Relaxed structures: amorphous Ge39As26Se35

A learned potential made each cell by melting and quenching, and DFT then relaxed it at 0 K.

A cell of the glass, with its volume free (26 As, 39 Ge and 35 Se atoms), relaxed in r2SCAN+rVV10:
100
Lattice="13.8576 0 0 0 13.8576 0 0 0 13.8576" pbc="T T T"
Ge 11.906 4.573 0.007
Se 5.404 13.468 0.263
As 5.842 3.581 0.526
Se 8.71 6.071 0.521
Se 9.01 2.187 0.693
Se 12.565 2.416 0.712
Ge 4.788 5.721 0.976
Ge 11.348 6.875 1.034
As 5.493 9.467 1.056
Ge 0.763 12.66 1.072
As 2.453 5.081 1.206
Se 0.063 7.603 1.541
Se 10.962 9.824 1.524
Ge 7.9 4.018 1.715
Ge 4.576 1.271 1.931
Ge 10.967 12.134 2.037
Se 2.392 11.463 2.245
As 7.224 8.167 2.293
Ge 1.724 2.916 2.483
Se 12.948 13.372 2.601
Ge 9.122 0.887 2.726
As 3.843 8.54 2.703
Ge 1.625 6.458 3.205
As 5.452 6.653 3.183
As 7.696 11.553 3.231
Se 10.93 6.7 3.439
Ge 3.398 13.354 3.363
As 6.648 1.02 3.508
Ge 11.386 8.988 3.702
Se 13.844 4.467 3.765
Se 10.218 2.773 3.893
Se 3.638 3.673 3.996
As 8.5 4.398 4.109
As 9.863 12.268 4.3
As 7.286 9.416 4.418
Se 13.637 9.551 4.436
Se 1.482 0.542 4.533
Ge 4.833 9.885 4.538
As 6.736 12.95 5.028
Ge 7.09 2.705 5.253
As 4.411 12.193 5.272
As 10.132 10.074 5.538
Ge 2.522 2.363 5.619
Ge 0.6 3.914 6.011
Ge 4.548 6.098 6.292
Ge 12.468 10.469 6.284
Se 3.75 8.947 6.529
Se 12.979 12.799 6.468
Se 12.315 2.818 6.57
Ge 10.382 4.587 6.691
Se 8.473 1.533 6.823
Se 11.625 6.7 6.769
As 5.604 3.685 6.951
As 4.259 1.622 7.154
Se 6.805 6.885 7.271
Se 6.902 10.948 7.68
Ge 5.7 8.841 7.896
Ge 1.127 5.284 8.018
Se 13.597 9.386 8.296
Se 3.383 5.74 8.531
Ge 7.41 2.929 8.563
Ge 13.115 6.897 8.576
Ge 13.377 13.567 8.7
Ge 12.898 2.159 8.815
Se 9.883 9.15 8.952
Ge 2.761 1.858 9.123
Ge 9.619 4.209 9.106
Se 1.887 13.474 9.071
Se 9.696 13.034 9.298
Ge 8.481 10.988 9.496
As 0.945 3.431 9.685
As 6.308 1.068 9.895
Ge 11.864 9.991 9.973
Se 10.975 2.447 10.181
As 4.949 8.657 10.209
Ge 11.801 12.44 10.287
Se 2.08 10.726 10.408
As 2.449 8.342 10.482
As 5.171 11.122 10.531
Ge 9.478 6.255 10.639
Se 6.039 5.02 10.726
Ge 12.021 6.607 10.831
As 4.269 1.941 11.079
Ge 6.797 7.346 11.481
Se 7.36 10.962 11.615
Se 7.687 1.43 11.805
Se 12.345 8.739 11.9
As 13.554 5.112 12.095
Ge 7.233 3.723 12.333
As 3.462 11.278 12.329
Ge 13.497 1.579 12.466
Ge 3.711 13.756 12.463
As 9.576 4.711 12.586
Ge 12.215 13.176 12.644
As 2.633 8.316 12.924
Se 13.723 11.366 13.226
Ge 5.005 7.612 13.308
Ge 1.14 6.477 13.561
Se 10.093 12.804 13.74
Se 1.76 0.777 13.781

A cell of the glass, with its volume free (26 As, 39 Ge and 35 Se atoms), relaxed in r2SCAN+rVV10:
100
Lattice="13.8232 0 0 0 13.8232 0 0 0 13.8232" pbc="T T T"
Ge 5.995 10.449 0.06
As 11.433 6.028 0.192
Se 13.623 12.388 0.216
As 1.797 5.826 0.34
Se 12.883 2.575 0.819
Ge 0.802 8.028 0.767
As 12.177 8.353 0.791
Ge 2.07 12.366 0.84
Se 6.198 2.376 0.947
Ge 13.496 4.841 1.025
Se 6.821 12.523 1.057
Ge 9.064 11.757 1.278
Se 5.035 9.136 1.93
Se 9.445 3.351 2.075
Se 2.079 0.496 2.293
Se 8.876 9.634 2.299
Ge 2.963 10.48 2.325
Ge 11.687 6.554 2.542
As 6.446 5.945 2.731
Se 10.305 13.237 2.714
Ge 7.162 3.579 2.802
Se 1.515 8.694 2.937
Ge 13.454 0.188 3.13
Ge 11.151 9.546 3.264
Se 13.527 5.345 3.373
Ge 6.342 10.695 3.629
Ge 4.156 0.1 3.708
Se 13.79 11.643 3.736
Se 3.156 3.935 3.846
Ge 4.602 5.787 4.342
Se 10.42 7.403 4.286
Se 3.796 11.447 4.363
Se 6.651 2.253 4.728
As 9.04 12.617 4.738
Ge 7.847 6.396 4.912
Se 10.234 4.036 5.322
As 3.34 7.787 5.254
Se 7.049 8.89 5.416
Ge 0.317 0.838 5.491
As 10.382 10.7 5.697
As 2.785 0.869 5.759
Ge 12.738 11.493 5.798
Ge 8.617 2.425 6.073
As 0.084 3.237 6.144
As 2.639 3.367 6.144
As 10.134 0.473 6.243
Ge 13.395 7.102 6.393
Se 5.825 5.435 6.457
Se 2.02 6.332 6.627
Ge 5.311 7.83 6.721
Se 0.002 9.634 7.018
Ge 7.059 12.763 7.05
Se 13.315 13.269 7.272
Se 9.456 7.04 7.626
Ge 10.121 4.744 7.658
Ge 3.696 0.216 7.934
Se 3.601 11.632 7.881
Se 5.962 0.865 8.167
Se 8.181 3.412 8.224
Ge 10.236 11.124 8.153
As 9.218 13.361 8.347
As 13.495 2.64 8.498
Ge 5.95 11.055 8.61
As 13.509 6.625 8.931
Ge 12.41 10.085 8.991
Ge 12.187 4.607 9.089
Ge 3.933 4.716 9.069
As 2.75 8.575 9.098
As 5.264 8.617 9.063
As 8.606 9.743 9.352
Ge 1.894 3.107 9.532
Se 2.51 0.756 9.868
Ge 9.705 7.594 9.987
Ge 6.023 6.124 10.137
Ge 2.551 10.867 10.159
Se 0.044 11.528 10.237
As 10.353 2.108 10.328
As 12.15 8.087 10.372
Ge 2.922 6.555 10.569
Ge 8.426 5.474 10.741
Se 6.22 12.176 10.888
Se 5.327 3.719 11.014
As 12.145 0.613 11.286
As 11.257 4.208 11.344
Ge 8.298 10.91 11.478
As 1.558 3.411 11.943
As 0.929 5.808 11.873
As 8.654 1.39 12.018
Se 4.751 7.208 12.091
Ge 4.306 10.942 12.114
Ge 13.051 2.705 12.22
Ge 13.255 10.407 12.474
Se 7.696 9.073 12.848
Se 1.731 9.398 12.876
As 10.199 11.776 12.91
Se 3.681 13.094 13.137
As 10.591 0.362 13.208
Ge 5.198 4.942 13.244
Se 7.864 5.443 13.183
Ge 8.279 3.1 13.787

A cell of the glass, with its volume free (26 As, 39 Ge and 35 Se atoms), relaxed in r2SCAN+rVV10:
100
Lattice="13.8387 0 0 0 13.8387 0 0 0 13.8387" pbc="T T T"
Se 3.324 13.375 0.355
Ge 3.186 6.441 0.688
Se 4.973 7.944 0.713
As 7.535 0.751 0.861
Se 13.696 4.812 0.888
Se 10.037 7.174 0.886
As 8.902 11.273 0.912
Ge 1.578 11.801 0.85
Ge 2.036 1.465 1.048
As 10.028 1.219 1.138
Ge 0.861 6.957 1.365
As 13.429 1.165 1.486
Ge 10.317 9.353 1.679
Se 6.345 4.402 1.812
Se 12.637 10.036 1.758
Ge 3.979 4.598 2.179
Ge 9.816 13.015 2.441
Ge 7.375 2.365 2.733
As 7.229 10.913 2.743
As 3.339 2.351 2.881
As 9.801 2.913 2.976
Ge 5.286 8.536 3.153
As 1.332 11.5 3.308
Se 7.418 7.24 3.41
Ge 13.657 13.472 3.413
Ge 8.74 9.165 3.656
Se 3.34 12.764 3.837
As 6.257 0.488 3.968
As 13.656 4.567 4.029
As 3.64 6.321 3.994
As 1.181 6.633 4.048
Se 11.565 12.471 3.997
As 8.104 12.72 4.23
Ge 1.577 2.905 4.477
Se 12.044 8.277 4.897
As 9.959 1.533 5.041
As 0.524 0.907 5.419
As 6.973 3.544 5.442
As 10.328 5.252 5.374
Ge 12.222 2.053 5.932
Ge 9.923 8.915 5.85
Se 2.5 9.415 5.953
Ge 3.988 5.308 6.185
Se 5.649 11.034 6.228
Ge 3.576 12.334 6.223
As 6.383 1.132 6.341
Se 3.15 3.114 6.284
As 12.553 4.507 6.262
As 6.4 5.7 6.442
Ge 1.138 7.488 6.502
As 9.161 3.351 6.557
Se 13.655 11.847 6.666
Se 10.25 10.909 7.149
Ge 10.189 6.827 7.302
Ge 12.586 7.8 7.283
Ge 4.622 8.764 7.272
Se 4.36 0.411 7.474
Ge 12.423 10.217 7.842
Ge 1.882 11.151 7.783
As 8.103 13.76 7.829
Se 2.764 6.416 7.925
Se 11.619 1.247 8.101
Se 7.649 9.466 8.644
Ge 6.254 11.896 8.559
Ge 6.93 5.255 8.799
Se 0.833 3.88 8.989
As 9.411 5.363 9.192
Se 5.708 3.208 9.266
Ge 13.487 1.916 9.381
Se 3.975 9.735 9.503
Ge 7.219 1.412 9.582
Se 1.26 0.15 9.752
Se 13.825 7.307 10.017
Se 9.272 12.456 10.118
Se 12.903 10.613 10.157
Ge 6.019 8.782 10.291
Ge 12.922 5.029 10.446
As 5.588 6.359 10.513
Ge 11.761 12.876 10.48
Se 9.107 2.3 10.739
Ge 9.059 9.769 10.786
As 9.156 6.943 11.061
Se 6.156 0.246 11.42
Ge 12.219 8.453 11.507
Se 12.495 2.05 11.587
Ge 0.63 0.748 11.96
Ge 8.603 13.837 12.122
Se 6.971 9.855 12.172
Se 2.656 6.103 12.251
As 7.252 6.071 12.282
Ge 7.912 3.691 12.428
Ge 0.721 4.652 12.473
Ge 10.995 6.204 12.63
Se 2.188 2.532 12.67
Se 11.582 12.214 12.924
Ge 6.061 2.169 13.279
Se 1.896 9.944 13.3
Se 10.02 4.074 13.532
Ge 13.584 13.118 13.745
Ge 13.641 8.783 13.785

A cell of the glass, with its volume free (26 As, 39 Ge and 35 Se atoms), relaxed in r2SCAN+rVV10:
100
Lattice="13.6478 0 0 0 13.6478 0 0 0 13.6478" pbc="T T T"
Se 5.559 13.577 0.098
Ge 4.04 11.529 0.267
Ge 0.194 8.324 0.423
Se 11.281 0.158 0.519
Se 0.649 5.97 0.568
Se 4.382 6.699 0.752
As 8.837 2.845 1.038
As 4.215 2.652 1.127
Ge 11.006 11.429 1.194
As 8.456 11.533 1.257
As 0.002 3.019 1.386
As 7.778 5.14 1.407
Ge 5.326 4.762 1.808
Se 10.6 7.572 1.857
As 7.498 9.52 2.177
Se 1.355 11.439 2.224
Ge 12.519 1.04 2.33
Ge 12.352 9.187 2.316
Ge 5.267 10.663 2.421
Ge 2.209 2.967 2.499
As 7.674 13.464 2.682
Ge 0.415 13.181 3.494
Se 11.09 11.654 3.62
Ge 8.216 4.898 3.816
Se 2.469 4.906 3.921
Se 0.401 7.977 3.906
Se 4.005 9.091 3.952
Se 2.223 1.087 4.073
As 5.932 12.406 4.09
As 11.091 1.769 4.231
As 4.834 4.982 4.221
Ge 9.602 13.439 4.288
Se 10.62 5.174 4.403
Ge 1.681 10.145 4.372
As 5.214 2.574 4.6
As 7.687 2.631 4.688
Se 7.502 6.763 5.204
Ge 0.713 2.774 5.489
Se 10.764 9.122 5.532
As 6.964 10.583 5.469
Ge 9.802 7.038 5.82
Se 13.486 12.624 5.755
Ge 12.89 7.906 6.075
As 12.467 1.146 6.203
Ge 4.723 9.839 6.256
Se 3.507 12.06 6.339
Ge 10.682 3.912 6.666
As 9.398 13.102 6.777
As 8.113 3.527 6.904
Ge 4.797 2.546 7.186
Se 2.257 1.954 7.326
Se 4.17 5.764 7.296
Se 0.973 9.41 7.32
Ge 7.205 12.124 7.315
Se 0.51 5.134 7.48
Ge 5.235 13.606 7.865
Ge 8.829 1.52 8.021
Se 10.325 6.12 7.99
Ge 1.922 11.557 8.127
Ge 6.629 5.63 8.36
Ge 4.053 8.218 8.431
As 11.638 12.386 8.658
Ge 1.459 3.498 9.044
Ge 12.757 6.336 9.015
Se 7.883 10.904 9.27
Ge 3.429 4.922 9.448
Se 6.349 7.986 9.403
As 0.525 13.308 9.383
Se 11.391 10.117 9.454
Se 7.053 1.056 9.618
As 10.595 2.168 9.641
Ge 13.588 8.871 9.573
As 3.511 10.61 9.741
As 4.553 12.831 10.192
Se 5.547 4.196 10.281
As 2.752 0.753 10.48
Ge 13.32 2.649 10.619
Ge 8.274 12.822 10.627
As 10.68 13.573 10.706
Se 8.591 5.609 10.779
Se 2.734 6.803 10.828
Se 12.628 5.006 11.015
Ge 1.532 10.276 11.123
Ge 9.296 3.423 11.452
Ge 6.233 6.416 11.507
As 0.222 12.268 11.644
Se 12.356 8.31 12.146
Se 9.005 9.048 12.065
Ge 11.101 10.514 12.146
Se 5.729 10.204 12.412
As 2.018 0.005 12.729
Se 7.658 2.164 12.686
As 3.219 3.321 12.66
Ge 0.955 2.28 12.837
Ge 7.163 12.104 12.826
Ge 2.683 5.684 13.022
Ge 10.326 6.995 13.093
Se 2.25 9.246 13.162
Se 10.716 3.719 13.399
Ge 7.115 8.403 13.56

A cell of the glass, with its volume free (26 As, 39 Ge and 35 Se atoms), relaxed in r2SCAN+rVV10:
100
Lattice="13.845 0 0 0 13.845 0 0 0 13.845" pbc="T T T"
As 8.272 6.491 0.152
Ge 13.286 0.742 0.471
Ge 2.478 4.568 0.527
As 0.352 9.103 0.64
Ge 2.807 9.346 0.628
Ge 8.101 11.302 0.57
Ge 10.687 6.654 0.703
Ge 5.738 10.465 1.027
As 11.84 12.632 1
Ge 3.096 13.24 1.074
Ge 0.202 5.369 1.161
As 4.253 6.087 1.243
Ge 7.315 4.407 1.433
Se 2.835 2.521 1.661
Se 9.372 3.106 1.681
Se 8.637 13.428 1.753
As 9.49 9.717 1.871
As 7.634 8.018 2.024
Ge 6.373 0.661 2.081
Ge 13.507 11.072 2.077
Ge 0.599 1.912 2.306
As 0.509 7.422 2.471
Se 5.348 12.278 2.646
Se 13.114 3.827 2.723
Se 3.542 9.308 2.93
Se 11.074 6.331 3.032
Se 1.515 12.302 2.987
As 2.914 7.044 3.111
Se 11.818 0.227 3.692
Ge 8.866 6.769 3.822
Se 5.695 4.082 3.886
Se 12.663 9.907 4.062
Ge 0.404 0.458 4.317
Se 4.285 0.848 4.699
Se 2.026 3.874 4.989
Se 8.603 1.353 5.165
Ge 7.144 5.478 5.176
As 7.723 11.147 5.358
Ge 4.242 3.046 5.542
Se 5.869 7.489 5.54
Ge 10.583 0.15 5.712
Se 9.676 8.097 5.657
Ge 2.426 13.499 6.001
Se 1.528 7.761 6.084
Ge 12.368 10.915 6.209
Se 12.758 5.23 6.437
As 9.978 11.65 6.388
Ge 7.584 8.9 6.476
Ge 1.33 5.463 6.619
Se 4.247 9.91 6.777
Ge 7.368 0.967 7.165
As 6.658 12.408 7.161
As 12.161 1.085 7.272
As 13.547 12.882 7.275
Se 7.568 4.551 7.355
Ge 5.806 2.929 7.498
Ge 4.104 12.203 7.474
Se 2.194 1.347 7.766
Ge 2.643 8.645 7.993
Ge 12.634 9.183 8.013
Se 2.887 4.85 8.337
Ge 12.266 6.711 8.267
As 9.957 11.935 8.837
As 7.163 9.115 8.908
Ge 13.803 3.632 9.097
Se 10.024 6.274 9.072
Se 0.871 9.885 9.127
Se 8.433 1.08 9.298
Ge 10.847 1.194 9.332
As 7.547 11.511 9.298
Ge 3.453 6.839 9.585
Se 5.051 2.371 9.707
Ge 2.001 13.746 9.677
Se 11.375 3.456 9.804
As 11.158 10.02 9.831
Ge 13.686 12.456 9.776
Ge 9.333 8.373 9.927
Se 3.863 12.204 9.852
Se 13.741 6.049 9.962
Se 5.761 6.276 10.198
Ge 12.13 0.144 11.162
Ge 5.086 4.236 11.238
As 0.958 3.094 11.421
As 2.51 1.252 11.674
As 2.209 6.99 11.746
Se 8.733 3.711 11.8
Ge 2.736 4.606 11.974
As 9.141 11.896 12.252
As 8.616 8.545 12.39
As 11.642 11.906 12.491
As 12.257 2.196 12.646
Ge 6.673 3.431 13.022
Se 1.142 13.437 12.986
Se 6.244 0.974 13.147
Ge 8.614 0.272 13.23
Se 12.417 5.654 13.245
As 4.155 7.691 13.216
Ge 9.924 2.337 13.336
Se 3.741 11.287 13.37
As 10.682 8.973 13.709

A cell of the glass, with its volume free (26 As, 39 Ge and 35 Se atoms), relaxed in r2SCAN+rVV10:
100
Lattice="13.7769 0 0 0 13.7769 0 0 0 13.7769" pbc="T T T"
Se 10.335 5.732 0.131
Ge 4.004 9.2 0.122
As 12.762 12.309 0.288
Se 8.769 2.022 0.363
As 10.314 12.502 0.438
Se 3.392 5.264 0.789
As 2.393 10.923 0.764
Ge 8.608 4.299 0.923
Ge 1.139 4.554 1.035
Se 6.574 5.528 1.145
As 4.096 12.632 1.065
As 6.058 9.086 1.441
As 9.825 10.271 1.455
As 0.091 6.568 1.995
As 12.076 9.327 2.004
Ge 11.651 5.543 2.119
As 5.931 11.455 2.227
As 0.553 2.535 2.311
As 13.068 13.246 2.616
As 11.972 3.132 2.737
As 10.61 13.467 2.782
Ge 2.281 10.295 3.174
As 8.824 4.096 3.352
Se 2.74 7.904 3.408
Ge 13.498 10.911 3.392
Ge 6.522 5.019 3.534
As 4.635 3.442 3.647
Se 8.741 7.804 3.557
Ge 5.002 8.715 3.653
Ge 10.029 11.21 3.752
Se 6.914 0.742 3.892
As 10.207 6 4.125
As 4.48 11.072 4.251
Ge 1.637 2.62 4.537
Se 2.953 0.582 4.633
As 11.778 9.632 4.565
Ge 6.725 7.168 4.752
Ge 8.546 2.136 4.892
Se 2.975 4.55 5.019
Se 7.988 11.253 5.128
Ge 5.064 1.617 5.226
Ge 11.84 3.022 5.248
Se 10.527 1.012 5.493
Se 0.014 2.081 6.204
Se 13.434 6.075 6.444
Ge 2.572 9.686 6.445
Se 7.969 3.565 6.603
Ge 11.32 4.904 6.965
Ge 7.436 6.9 7.13
As 9.936 6.996 7.307
Se 3.114 7.464 7.29
Se 0.293 10.012 7.326
Ge 11.024 10.206 7.283
Ge 8.544 10.648 7.397
Se 5.163 1.293 7.546
Ge 7.636 1.185 7.743
Se 11.4 12.517 8.021
Se 5.827 5.501 8.231
As 6.862 9.004 8.209
Se 3.904 10.996 8.227
Ge 0.421 5.198 8.512
Se 1.186 13.546 8.559
Se 2.266 3.737 8.668
Ge 11.701 1.613 8.788
Ge 4.334 8.538 9.148
Se 7.654 12.19 9.129
Se 12.065 4.186 9.255
Ge 0.17 9.234 9.52
As 11.422 9.311 9.607
As 10.227 7.114 9.761
Ge 2.503 12.088 9.848
Ge 9.89 12.549 9.83
Ge 13.696 0.997 10.202
Ge 7.844 1.89 10.243
Ge 0.747 6.929 10.222
Ge 8.135 8.357 10.245
Ge 6.737 5.109 10.398
Se 8.847 4.113 10.516
As 4.246 13.567 10.707
Se 10.147 0.975 10.781
Ge 1.521 2.789 10.759
Se 4.999 3.684 10.999
Se 2.953 6.59 11.024
Se 1.091 10.677 11.211
As 10.761 10.85 11.456
Se 6.767 7.055 11.711
Se 5.022 10.035 11.896
As 12.96 6.292 11.995
Ge 3.208 1.542 12.051
Se 8.746 9.751 12.066
Ge 0.289 4.124 12.516
Ge 13.358 0.511 12.647
Ge 6.971 1.425 12.592
Ge 5.067 12.308 12.606
Se 7.357 12.831 12.91
Se 12.205 2.652 13.022
Ge 4.984 2.802 13.345
Ge 2.65 7.206 13.323
As 0.237 7.79 13.629
Se 1.722 0.711 13.73
